Relaxed structures from a DFT study of Si on Al's site at the threading screw (c-type) dislocation in AlN (P63mc)

They can include metastable forms and reference structures, such as a clean host or a free molecule. Learned potentials proposed many of the starting structures, and made any amorphous part.

The defect in the dipole's cell (Al335N336Si, net moment 1 μB), relaxed in r2SCAN:
672
Lattice="17.0646 -18.8737 2.4891 20.2065 18.8737 -2.4891 0 0 9.9566" pbc="T T T"
N 26.648 11.673 -1.417
N 17.379 11.678 -1.337
N 15.853 14.335 -1.335
N 20.462 11.694 -1.211
N 23.557 11.69 -1.237
N 18.921 14.405 -1.117
N 22.016 14.401 -1.06
Al 14.23 9.898 -1.022
Al 26.674 9.872 -0.869
Al 15.798 7.229 -0.821
Al 17.35 9.89 -0.767
Al 15.8 12.55 -0.833
N 20.471 17.107 -0.818
Al 25.116 7.186 -0.731
Al 20.452 9.891 -0.654
Al 23.562 9.886 -0.687
Al 25.123 12.574 -0.677
Al 18.895 7.195 -0.641
Al 22.003 7.194 -0.612
Al 18.902 12.588 -0.633
Al 22.012 12.584 -0.58
Al 17.341 4.508 -0.548
Al 20.445 4.501 -0.453
Al 23.562 4.499 -0.5
Al 17.351 15.276 -0.54
Al 20.462 15.278 -0.407
Al 18.896 1.812 -0.218
Al 22.006 1.811 -0.198
N 31.265 1.871 -0.065
N 4.923 4.512 -0.117
Al 23.522 -0.879 0.144
Al 1.818 0.887 0.069
Al 4.909 0.884 0.079
Al 35.986 0.889 0.097
N 7.985 4.621 0.092
Al 14.115 -0.924 0.203
Al 7.947 0.928 0.245
Al 32.823 0.932 0.199
N 9.338 2.081 0.172
N 32.834 4.512 0.18
N 27.986 -2.039 0.282
Al 26.573 -0.914 0.357
N 9.6 7.216 0.402
Al 15.766 -3.583 0.498
Al 6.461 3.599 0.474
N 11.155 9.902 0.548
N 11.069 -4.511 0.6
Al 25.079 -3.587 0.556
N 11.161 4.513 0.588
N 29.796 -4.484 0.674
Al 11.065 1.5 0.674
N 29.701 4.467 0.69
Al 12.666 -3.535 0.825
Al 29.725 -1.459 0.783
Al 7.982 6.355 0.806
N 12.709 7.213 0.762
Al 26.604 -6.331 0.905
Al 31.322 3.508 0.873
Al 9.451 3.778 0.88
N 28.192 7.174 0.89
N 14.258 9.909 0.879
Al 28.086 -3.747 0.976
N 12.872 1.967 1.04
N 26.638 9.866 1.031
N 7.983 -4.494 1.053
N 31.539 -1.936 1.09
N 14.279 4.56 1.101
N 15.814 7.218 1.08
N 17.36 9.907 1.132
N 15.807 12.611 1.062
Al 11.133 -6.295 1.178
N 9.569 -1.741 1.219
N 26.641 4.461 1.169
Al 11.118 6.312 1.168
N 25.088 7.176 1.166
N 20.45 9.898 1.247
N 23.545 9.891 1.213
N 25.096 12.59 1.225
Al 9.575 -9.002 1.319
Al 29.744 -6.283 1.273
N 4.909 -4.481 1.341
N 28.231 1.68 1.317
Al 29.777 6.247 1.282
N 18.897 7.188 1.259
N 21.991 7.187 1.29
Al 12.672 9.008 1.32
N 18.907 12.612 1.267
N 22.002 12.601 1.32
N 17.34 4.478 1.352
N 20.435 4.477 1.449
N 23.535 4.479 1.401
N 17.353 15.32 1.352
Al 9.569 -3.623 1.508
N 6.439 -1.779 1.521
Al 28.225 8.966 1.471
Al 14.222 11.701 1.471
N 20.455 15.306 1.492
Al 8.021 -6.308 1.551
Al 31.344 -3.657 1.623
N 34.439 -1.75 1.594
N 15.764 1.75 1.587
N 25.073 1.78 1.601
Al 28.209 3.546 1.61
Al 12.702 3.686 1.561
Al 14.234 6.351 1.578
Al 15.785 9.015 1.622
N 3.363 -1.772 1.656
N 18.873 1.771 1.683
N 21.981 1.774 1.701
Al 26.667 6.283 1.653
Al 25.108 8.976 1.724
Al 26.656 11.643 1.665
Al 17.338 11.7 1.741
Al 15.763 14.405 1.72
Al 17.329 6.302 1.818
Al 18.89 8.996 1.801
Al 21.998 8.992 1.838
Al 23.557 11.681 1.84
Al 6.475 -3.613 1.911
Al 15.766 3.61 1.921
Al 20.438 6.297 1.922
Al 23.547 6.296 1.875
Al 20.446 11.692 1.866
N 17.298 -0.93 2
N 20.421 -0.921 1.999
N 23.527 -0.924 2.047
N 1.822 0.926 1.97
N 4.915 0.93 1.984
N 36.002 0.936 1.993
Al 25.095 3.61 1.992
Al 18.884 14.392 1.959
Al 22.004 14.38 2.017
Al 3.366 -3.602 2.066
N 14.091 -0.978 2.123
N 7.954 0.939 2.11
N 32.901 0.97 2.094
Al 18.875 3.604 2.086
Al 21.985 3.605 2.108
Al 7.89 -0.888 2.218
N 26.582 -0.904 2.231
Al 32.829 -0.923 2.204
Al 10.675 -0.72 2.201
Al 14.13 0.947 2.193
N 18.879 -14.371 2.316
N 18.869 -3.609 2.269
N 21.983 -3.606 2.297
Al 4.903 -0.911 2.326
Al 35.978 -0.902 2.343
Al 17.309 0.911 2.345
Al 26.582 0.932 2.276
Al 20.443 17.074 2.253
N 15.757 -14.369 2.4
N 20.429 -6.291 2.447
N 15.749 -3.62 2.394
Al 1.813 -0.907 2.358
Al 29.462 0.754 2.351
Al 20.422 0.913 2.385
Al 23.527 0.916 2.381
N 10.977 0.997 2.434
N 6.48 3.624 2.38
N 17.32 -11.685 2.503
N 20.431 -11.674 2.478
N 18.875 -8.987 2.518
N 17.317 -6.3 2.494
N 25.097 -3.605 2.461
N 23.526 -11.64 2.603
N 15.766 -9.004 2.628
N 21.983 -8.972 2.556
N 23.544 -6.293 2.55
N 29.655 -1.035 2.584
N 14.201 -11.679 2.68
N 25.1 -8.987 2.74
N 14.205 -6.346 2.691
N 12.636 -3.687 2.73
Al 15.737 -1.77 2.733
Al 18.864 -1.78 2.677
Al 21.973 -1.777 2.704
Al 3.368 1.784 2.661
Al 34.462 1.776 2.743
N 9.556 3.7 2.739
N 8.028 6.332 2.706
Al 20.43 -15.293 2.842
N 26.645 -6.315 2.804
N 28.175 -3.685 2.833
Al 25.064 -1.768 2.845
Al 6.444 1.787 2.767
N 31.295 3.676 2.78
Al 17.328 -15.292 2.853
N 12.638 -9.004 2.882
Al 20.426 -4.475 2.925
Al 14.22 -15.295 3.004
Al 18.881 -12.594 3.022
N 11.069 -11.697 2.992
Al 17.325 -4.48 2.972
Al 23.529 -4.475 3.02
Al 9.496 1.854 3.04
Al 4.915 4.489 2.959
Al 15.778 -12.596 3.118
Al 21.975 -12.583 3.074
Al 17.335 -9.899 3.139
Al 20.429 -9.884 3.106
Al 18.881 -7.183 3.074
Al 21.976 -7.172 3.106
N 11.084 -6.312 3.079
N 11.16 6.286 3.069
Al 23.516 -9.865 3.226
N 9.534 -9.002 3.218
Al 15.79 -7.209 3.193
N 29.778 -6.269 3.173
Al 14.24 -4.545 3.177
Al 28.127 -1.833 3.155
Al 31.467 1.89 3.173
Al 7.981 4.529 3.224
Al 32.899 4.522 3.227
N 29.715 6.245 3.188
N 12.71 8.984 3.22
Al 14.23 -9.897 3.318
Al 25.069 -7.19 3.291
Al 26.601 -4.511 3.314
Al 12.725 -1.964 3.319
Al 12.674 -12.595 3.363
N 9.427 -3.73 3.378
N 28.192 8.967 3.372
N 14.264 11.689 3.369
Al 26.634 -9.868 3.478
Al 12.678 -7.214 3.475
N 7.96 -6.338 3.451
N 31.297 -3.519 3.517
N 12.668 3.527 3.458
N 28.012 3.572 3.544
N 14.248 6.279 3.473
Al 9.567 7.202 3.474
N 15.807 8.987 3.52
Al 11.12 -9.914 3.62
Al 28.186 -7.176 3.591
N 26.61 6.301 3.556
N 25.083 8.986 3.624
Al 11.125 9.9 3.628
N 17.365 11.693 3.637
N 26.639 11.66 3.567
N 15.829 14.405 3.603
Al 11.102 -4.523 3.665
Al 11.075 4.505 3.686
N 17.344 6.275 3.717
N 18.902 8.984 3.7
N 21.994 8.99 3.739
N 23.552 11.696 3.741
Al 9.568 -7.221 3.836
Al 29.703 -4.482 3.768
N 6.434 -3.58 3.821
N 10.966 -1.375 3.799
N 15.781 3.566 3.811
Al 29.742 4.448 3.755
N 20.438 6.28 3.821
N 23.525 6.288 3.777
N 20.456 11.697 3.767
N 25.028 3.598 3.9
Al 12.662 7.201 3.851
N 18.912 14.406 3.862
N 22.015 14.404 3.918
N 3.345 -3.574 3.966
N 18.875 3.576 3.984
N 21.964 3.579 4.008
Al 28.215 7.181 3.962
Al 14.226 9.898 3.958
N 7.91 -0.87 4.066
N 32.768 -0.851 4.115
N 14.119 0.866 4.107
N 26.494 0.984 4.141
N 29.257 1.197 4.054
Al 26.665 9.867 4.113
Al 15.787 12.593 4.122
Al 7.971 -4.601 4.169
Al 9.29 -2.061 4.202
Al 31.065 -1.716 4.225
N 4.888 -0.877 4.226
N 35.953 -0.869 4.237
N 17.3 0.877 4.238
Al 14.194 4.493 4.154
Al 15.773 7.2 4.157
Al 25.09 7.211 4.246
Al 17.336 9.894 4.206
N 20.475 17.108 4.154
N 1.8 -0.877 4.257
N 20.41 0.882 4.283
N 23.49 0.88 4.281
Al 12.451 1.767 4.263
Al 26.574 4.573 4.278
Al 18.878 7.196 4.334
Al 20.443 9.894 4.324
Al 23.553 9.895 4.291
Al 18.896 12.589 4.344
Al 25.121 12.577 4.301
Al 4.905 -4.506 4.419
Si 27.837 1.992 4.404
Al 17.305 4.499 4.427
Al 21.985 7.203 4.368
Al 22.008 12.587 4.398
Al 17.346 15.279 4.436
Al 20.417 4.504 4.525
Al 23.508 4.521 4.485
N 15.803 -1.826 4.629
N 18.889 -1.81 4.576
N 22.002 -1.805 4.606
Al 34.347 -1.788 4.619
N 3.391 1.812 4.561
Al 15.7 1.805 4.606
N 34.452 1.829 4.644
Al 20.462 15.279 4.568
N 20.437 -15.259 4.743
Al 3.351 -1.808 4.74
Al 6.437 -1.811 4.658
N 25.132 -1.795 4.749
N 6.527 1.811 4.668
Al 24.992 1.852 4.737
N 17.328 -15.255 4.753
N 20.442 -4.494 4.826
Al 18.849 1.81 4.752
Al 21.952 1.813 4.781
N 14.213 -15.247 4.903
N 18.884 -12.573 4.922
N 17.331 -4.508 4.872
N 23.563 -4.493 4.924
N 9.709 1.859 4.898
N 4.947 4.502 4.862
N 15.768 -12.57 5.018
N 21.992 -12.566 4.976
N 17.332 -9.894 5.039
N 20.439 -9.879 5.007
N 18.886 -7.192 4.974
N 21.997 -7.181 5.008
N 28.284 -1.873 5.012
Al 1.83 0.886 5.049
N 23.545 -9.869 5.125
N 15.788 -7.231 5.092
N 14.265 -4.622 5.074
Al 17.343 -0.882 5.072
Al 20.436 -0.882 5.076
Al 23.545 -0.873 5.135
Al 4.944 0.881 5.068
Al 36 0.887 5.073
N 31.482 2.02 5.06
N 8.064 4.52 5.114
N 32.907 4.593 5.122
Al 17.341 -17.087 5.155
N 14.21 -9.884 5.217
N 25.109 -7.196 5.188
N 26.674 -4.516 5.207
N 12.912 -2.081 5.153
Al 14.302 -0.928 5.229
Al 8.137 0.923 5.174
Al 32.927 0.929 5.215
N 12.652 -12.548 5.256
Al 18.886 -3.578 5.349
Al 26.736 -0.965 5.305
Al 18.885 -14.391 5.394
N 26.67 -9.879 5.377
N 12.647 -7.22 5.378
Al 21.99 -3.575 5.374
N 9.613 7.203 5.372
Al 15.785 -14.39 5.477
N 11.085 -9.914 5.522
N 28.235 -7.191 5.491
Al 20.435 -6.274 5.526
Al 15.789 -3.599 5.459
Al 25.095 -3.576 5.548
Al 6.485 3.582 5.468
N 11.158 9.894 5.528
Al 17.338 -11.695 5.581
Al 20.432 -11.684 5.557
Al 18.885 -8.984 5.595
Al 21.979 -8.971 5.637
Al 17.339 -6.288 5.569
Al 23.538 -6.273 5.631
N 11.089 -4.514 5.564
N 11.181 4.507 5.58
N 29.714 4.475 5.643
Al 23.517 -11.665 5.691
Al 15.796 -9.008 5.707
N 9.538 -7.216 5.737
N 29.803 -4.492 5.665
Al 11.184 -1.502 5.651
Al 29.79 1.5 5.726
N 12.706 7.199 5.748
Al 14.236 -11.683 5.752
Al 25.082 -8.98 5.82
Al 14.265 -6.358 5.783
Al 9.584 3.531 5.802
Al 8.022 6.299 5.777
Al 26.638 -6.288 5.878
Al 12.798 -3.779 5.86
Al 28.199 -3.533 5.896
Al 31.444 3.715 5.87
N 28.187 7.192 5.863
N 14.261 9.892 5.857
Al 12.674 -9.012 5.959
N 9.377 -1.968 6.014
N 14.265 4.49 6.037
N 26.647 9.891 6.013
N 15.844 12.558 6.023
Al 11.115 -11.712 6.072
Al 11.13 -6.314 6.143
N 7.97 -4.56 6.073
N 27.918 2.01 6.114
N 15.807 7.195 6.052
N 25.074 7.211 6.147
N 17.367 9.884 6.106
N 31.301 -1.698 6.22
N 12.681 1.738 6.204
N 26.585 4.565 6.172
Al 11.116 6.291 6.158
Al 29.781 6.278 6.248
N 18.898 7.183 6.235
N 20.453 9.896 6.225
N 23.545 9.904 6.192
N 18.919 12.601 6.246
N 25.109 12.602 6.201
Al 9.574 -9.009 6.295
Al 29.739 -6.27 6.263
N 4.906 -4.475 6.319
N 17.338 4.481 6.33
N 21.989 7.189 6.269
Al 12.675 8.996 6.298
N 22.011 12.604 6.298
N 17.389 15.306 6.345
N 20.435 4.477 6.427
N 23.527 4.481 6.385
Al 28.231 8.984 6.45
Al 14.239 11.682 6.439
Al 9.547 -3.687 6.535
Al 31.306 -3.58 6.535
N 34.452 -1.761 6.524
N 15.811 1.778 6.51
Al 12.679 3.62 6.491
Al 14.228 6.305 6.532
N 20.479 15.305 6.468
Al 8.014 -6.349 6.553
N 3.375 -1.767 6.641
N 6.485 -1.75 6.554
N 25.073 1.763 6.631
Al 28.168 3.715 6.642
Al 15.785 8.996 6.594
Al 26.68 11.679 6.644
N 18.886 1.774 6.654
N 21.984 1.772 6.683
Al 26.649 6.348 6.661
Al 25.108 9.004 6.708
Al 17.359 11.666 6.718
Al 15.844 14.304 6.715
Al 17.331 6.301 6.796
Al 18.897 8.986 6.779
Al 22.003 8.994 6.817
Al 20.458 11.687 6.845
Al 23.568 11.691 6.819
Al 6.48 -3.608 6.89
N 1.833 0.927 6.948
Al 15.772 3.613 6.898
Al 20.44 6.296 6.901
Al 23.548 6.303 6.857
Al 18.918 14.379 6.939
Al 3.368 -3.599 7.048
N 17.341 -0.929 6.978
N 20.444 -0.921 6.978
N 23.561 -0.924 7.031
N 4.954 0.931 6.963
N 35.998 0.936 6.974
Al 25.096 3.619 6.98
Al 22.025 14.381 6.995
N 17.341 -17.058 7.055
N 14.298 -0.942 7.095
N 8.161 0.977 7.094
N 32.929 0.969 7.085
Al 18.879 3.605 7.061
Al 21.986 3.604 7.091
N 18.884 -3.61 7.249
N 26.755 -0.955 7.201
Al 8.117 -0.947 7.163
Al 32.989 -0.867 7.207
Al 30.192 -0.704 7.233
Al 11.576 0.713 7.184
Al 14.36 0.886 7.205
Al 20.489 17.07 7.238
N 18.892 -14.372 7.295
N 21.997 -3.608 7.274
Al 1.825 -0.907 7.336
Al 4.939 -0.909 7.309
Al 35.998 -0.904 7.318
Al 17.345 0.913 7.32
Al 26.685 0.956 7.273
N 15.779 -14.362 7.377
N 20.437 -6.294 7.426
N 15.772 -3.623 7.366
N 25.115 -3.606 7.444
N 11.271 -1.004 7.415
Al 20.434 0.913 7.365
Al 23.537 0.915 7.377
N 6.5 3.62 7.364
N 17.33 -11.682 7.482
N 20.443 -11.679 7.458
N 18.882 -8.989 7.497
N 21.993 -8.981 7.536
N 17.326 -6.303 7.47
N 23.552 -6.293 7.531
N 29.882 1.025 7.476
N 23.552 -11.671 7.587
N 15.775 -8.996 7.607
Al 3.387 1.784 7.634
N 14.221 -11.654 7.653
N 25.107 -8.993 7.717
N 14.222 -6.333 7.684
N 12.694 -3.703 7.719
Al 18.89 -1.781 7.659
Al 21.994 -1.779 7.681
Al 6.514 1.77 7.702
N 9.614 3.684 7.707
N 31.343 3.69 7.734
N 8.041 6.342 7.668
Al 17.342 -15.291 7.832
Al 20.445 -15.294 7.82
N 26.661 -6.325 7.77
N 28.231 -3.661 7.805
Al 15.809 -1.787 7.755
Al 25.119 -1.762 7.793
Al 34.464 1.792 7.751
N 12.643 -8.994 7.859
Al 17.339 -4.486 7.947
Al 20.437 -4.477 7.904
Al 4.925 4.481 7.94
Al 14.246 -15.279 7.972
Al 18.889 -12.595 8.001
N 11.082 -11.684 7.974
N 11.089 -6.287 8.044
Al 23.539 -4.473 8.003
Al 12.755 -1.857 8.023
Al 15.789 -12.588 8.095
Al 21.987 -12.592 8.056
Al 17.341 -9.896 8.119
Al 20.435 -9.887 8.085
Al 18.887 -7.185 8.052
Al 21.983 -7.177 8.085
Al 31.404 1.853 8.06
N 11.164 6.307 8.059
N 29.739 6.258 8.15
Al 23.529 -9.883 8.202
N 9.539 -8.983 8.196
Al 15.8 -7.204 8.18
N 29.784 -6.287 8.165
Al 14.27 -4.529 8.205
Al 26.629 -4.523 8.247
Al 8.009 4.542 8.152
Al 32.917 4.51 8.242
N 12.712 8.994 8.198
Al 14.24 -9.881 8.298
Al 25.079 -7.195 8.261
Al 9.526 1.962 8.295
N 28.197 8.965 8.35
N 14.27 11.684 8.34
Al 12.708 -12.548 8.35
Al 12.682 -7.202 8.448
N 8.001 -6.279 8.448
N 31.449 -3.693 8.414
N 9.58 -3.53 8.433
Al 28.157 -1.939 8.4
N 12.822 3.726 8.361
N 14.289 6.334 8.433
Al 26.637 -9.881 8.454
N 28.219 3.516 8.524
Al 9.568 7.206 8.457
N 15.82 9.001 8.496
Al 11.125 -9.898 8.599
Al 28.191 -7.184 8.575
Al 11.147 4.52 8.646
N 26.647 6.267 8.556
N 25.096 8.976 8.606
Al 11.124 9.896 8.606
Al 11.174 -4.506 8.662
Al 29.78 -4.491 8.728
Al 29.826 4.472 8.745
N 17.359 6.282 8.699
N 18.913 8.98 8.68
N 22.003 8.983 8.718
Al 9.586 -7.2 8.827
N 6.467 -3.565 8.781
N 11.286 1.369 8.78
N 15.815 3.579 8.809
N 20.452 6.276 8.801
N 23.545 6.275 8.754
Al 12.68 7.215 8.818
N 3.369 -3.573 8.946
N 29.915 -1.331 8.855
N 25.101 3.573 8.869
Al 28.237 7.176 8.949
N 18.903 3.576 8.961
N 21.998 3.576 8.988
Al 8.053 -4.493 9.127
N 8.129 -0.866 9.078
N 32.995 -0.849 9.059
N 14.342 0.867 9.052
Al 31.597 -2.019 9.233
Al 9.795 -1.768 9.234
N 1.835 -0.877 9.235
N 4.948 -0.876 9.202
N 36.02 -0.871 9.216
N 17.363 0.879 9.22
N 26.743 0.885 9.173
Al 12.96 2.058 9.184
Al 26.698 4.479 9.232
Al 14.277 4.599 9.154
N 20.451 0.883 9.264
N 23.565 0.883 9.268
Al 28.429 1.747 9.329
Al 4.938 -4.494 9.394
N 3.368 1.814 9.533
Al 6.547 -1.804 9.574
N 18.865 -1.807 9.559
N 21.981 -1.807 9.58
N 6.451 1.827 9.597
Al 15.811 1.811 9.648
N 34.418 1.822 9.643
N 17.334 -15.256 9.732
N 20.447 -15.259 9.719
Al 3.394 -1.806 9.711
N 15.727 -1.81 9.657
N 25.079 -1.813 9.689
Al 34.467 -1.799 9.655
Al 25.159 1.811 9.66
N 20.429 -4.494 9.805
N 14.223 -15.243 9.873
N 18.885 -12.572 9.901
N 17.307 -4.499 9.85
N 23.544 -4.499 9.903
N 12.547 -1.862 9.881
N 15.771 -12.566 9.995
N 21.995 -12.572 9.956
N 17.325 -9.885 10.018
N 20.435 -9.88 9.986
N 18.875 -7.188 9.954
N 21.987 -7.184 9.984
Al 17.346 -17.087 10.134
N 23.54 -9.875 10.099
N 15.764 -7.2 10.077
N 26.614 -4.595 10.143
N 14.188 -4.522 10.096
Al 17.308 -0.88 10.062
Al 20.423 -0.881 10.055
N 12.666 -12.553 10.248
N 14.209 -9.878 10.197
N 25.089 -7.218 10.16
N 12.635 -7.207 10.347
Al 18.872 -3.577 10.326
Al 18.89 -14.392 10.372
N 26.667 -9.879 10.356
Al 21.977 -3.575 10.353
Al 15.789 -14.387 10.455
Al 20.433 -11.686 10.535
N 11.089 -9.903 10.498
N 28.224 -7.194 10.477
Al 20.427 -6.273 10.503
Al 17.337 -11.69 10.56
Al 18.882 -8.982 10.574
Al 21.976 -8.973 10.612
Al 17.328 -6.28 10.551
Al 23.527 -6.279 10.605
Al 14.242 -11.679 10.739
Al 23.521 -11.669 10.66
Al 15.787 -8.99 10.687
N 9.543 -7.205 10.724
Al 25.072 -8.992 10.796
Al 14.226 -6.302 10.755
Al 12.675 -8.998 10.937
Al 11.127 -11.7 11.049
N 17.329 -17.057 12.032
